Relaxed surfaces of LaBaSb (I4/mmm)

Miller indices refer to the conventional cell with roughly a = 4.9 Å, c = 18.1 Å. A slab's termination, or an adsorbate's site, needn't be the most stable one. Unless it was free, the lattice is the bulk crystal's, which may come from another functional.

A (001) slab with Ba2 beyond the crystal's formula (4 Ba, 2 La and 2 Sb atoms, net moment 2.2 μB), relaxed in r2SCAN+rVV10:
8
Lattice="4.9191 0 0 0 4.9191 0 0 0 27.8758" pbc="T T F"
Ba 0 0 8.09
Ba 2.46 2.46 10.576
Sb 0 0 11.607
La 2.46 0 13.938
La 0 2.46 13.938
Sb 0 0 16.269
Ba 2.46 2.46 17.299
Ba 0 0 19.786

A (001) slab (4 Ba, 4 La and 4 Sb atoms, net moment 2.9 μB), relaxed in r2SCAN+rVV10:
12
Lattice="4.9191 0 0 0 4.9191 0 0 0 31.9076" pbc="T T F"
Ba 0 0 7.902
Sb 2.46 2.46 8.889
La 2.46 0 11.225
La 0 2.46 11.225
Sb 2.46 2.46 13.64
Ba 0 0 14.61
Ba 2.46 2.46 17.297
Sb 0 0 18.268
La 2.46 0 20.683
La 0 2.46 20.683
Sb 0 0 23.018
Ba 2.46 2.46 24.005

A (001) slab with Ba2 beyond the crystal's formula (6 Ba, 4 La and 4 Sb atoms, net moment 3.7 μB), relaxed in r2SCAN+rVV10:
14
Lattice="4.9191 0 0 0 9.8382 0 0 0 27.8758" pbc="T T F"
Ba 0 0 8.135
Ba 2.46 2.535 10.545
Ba 2.46 7.303 10.545
Sb 0 0 11.557
Sb 0 4.919 11.666
La 2.46 0 13.938
La 0 2.382 13.938
La 2.46 4.919 13.938
La 0 7.456 13.938
Sb 0 4.919 16.21
Sb 0 0 16.319
Ba 2.46 2.535 17.331
Ba 2.46 7.303 17.331
Ba 0 0 19.741

A (001) slab with La4Sb2 beyond the crystal's formula (6 Ba, 10 La and 8 Sb atoms, net moment 5.3 μB), relaxed in r2SCAN+rVV10:
24
Lattice="4.9191 0 0 0 9.8382 0 0 0 31.9076" pbc="T T F"
Ba 0 0.003 7.915
La 0 4.92 8.345
Sb 2.46 2.561 8.858
Sb 2.46 7.28 8.857
La 2.46 0.002 11.192
La 0 2.447 11.22
La 0 7.395 11.218
La 2.46 4.92 11.279
Sb 2.46 2.446 13.647
Sb 2.46 7.396 13.646
Ba 0 0.003 14.599
Ba 0 4.919 14.624
Ba 2.46 2.457 17.308
Ba 2.46 7.379 17.283
Sb 0 0.014 18.26
Sb 0 4.902 18.262
La 0 7.378 20.628
La 2.46 0.013 20.688
La 0 2.458 20.716
La 2.46 4.903 20.69
Sb 0 9.736 23.049
Sb 0 5.018 23.05
La 2.46 7.378 23.562
Ba 2.46 2.457 23.993
